Relaxed crystal structures

LiSr2IO6 (Fm-3m), relaxed in PBE:
{"group": "Fm-3m", "cell": {"a": 8}, "sites": [["Sr", "8c", 0.25, 0.25, 0.25], ["Li", "4b", 0.5, 0.5, 0.5], ["I", "4a", 0, 0, 0], ["O", "24e", 0.2372, 0, 0]]}

K2ScIO6 (Fm-3m), relaxed in PBE:
{"group": "Fm-3m", "cell": {"a": 8.074}, "sites": [["K", "8c", 0.25, 0.25, 0.25], ["Sc", "4b", 0.5, 0.5, 0.5], ["I", "4a", 0, 0, 0], ["O", "24e", 0.2363, 0, 0]]}

K2YIO6 (Fm-3m), relaxed in PBE:
{"group": "Fm-3m", "cell": {"a": 8.315}, "sites": [["K", "8c", 0.25, 0.25, 0.25], ["Y", "4b", 0.5, 0.5, 0.5], ["I", "4a", 0, 0, 0], ["O", "24e", 0.2294, 0, 0]]}

Cs2LaIO6 (Fm-3m), relaxed in PBE:
{"group": "Fm-3m", "cell": {"a": 8.791}, "sites": [["Cs", "8c", 0.25, 0.25, 0.25], ["La", "4b", 0.5, 0.5, 0.5], ["I", "4a", 0, 0, 0], ["O", "24e", 0.2203, 0, 0]]}

K2LaIO6 (Fm-3m), relaxed in PBE:
{"group": "Fm-3m", "cell": {"a": 8.575}, "sites": [["K", "8c", 0.25, 0.25, 0.25], ["La", "4b", 0.5, 0.5, 0.5], ["I", "4a", 0, 0, 0], ["O", "24e", 0.2231, 0, 0]]}

KTiIO6 (P312), relaxed in PBE:
{"group": "P312", "cell": {"a": 5.232, "c": 6.05}, "sites": [["K", "1a", 0, 0, 0], ["Ti", "1d", "1/3", "2/3", 0.5], ["I", "1f", "2/3", "1/3", 0.5], ["O", "6l", 0.3932, 0.0102, 0.3203]]}

Ba3In2O5I2 (I4/mmm), relaxed in PBE:
{"group": "I4/mmm", "cell": {"a": 4.332, "c": 30.642}, "sites": [["Ba", "2b", 0, 0, 0.5], ["Ba", "4e", 0, 0, 0.369], ["In", "4e", 0, 0, 0.0681], ["O", "2a", 0, 0, 0], ["O", "8g", 0, 0.5, 0.0767], ["I", "4e", 0, 0, 0.1873]]}

TbBi2O4I (P4/mmm), relaxed in PBE:
{"group": "P4/mmm", "cell": {"a": 3.953, "c": 9.762}, "sites": [["Tb", "1a", 0, 0, 0], ["Bi", "2h", 0.5, 0.5, 0.2552], ["O", "4i", 0, 0.5, 0.1423], ["I", "1b", 0, 0, 0.5]]}
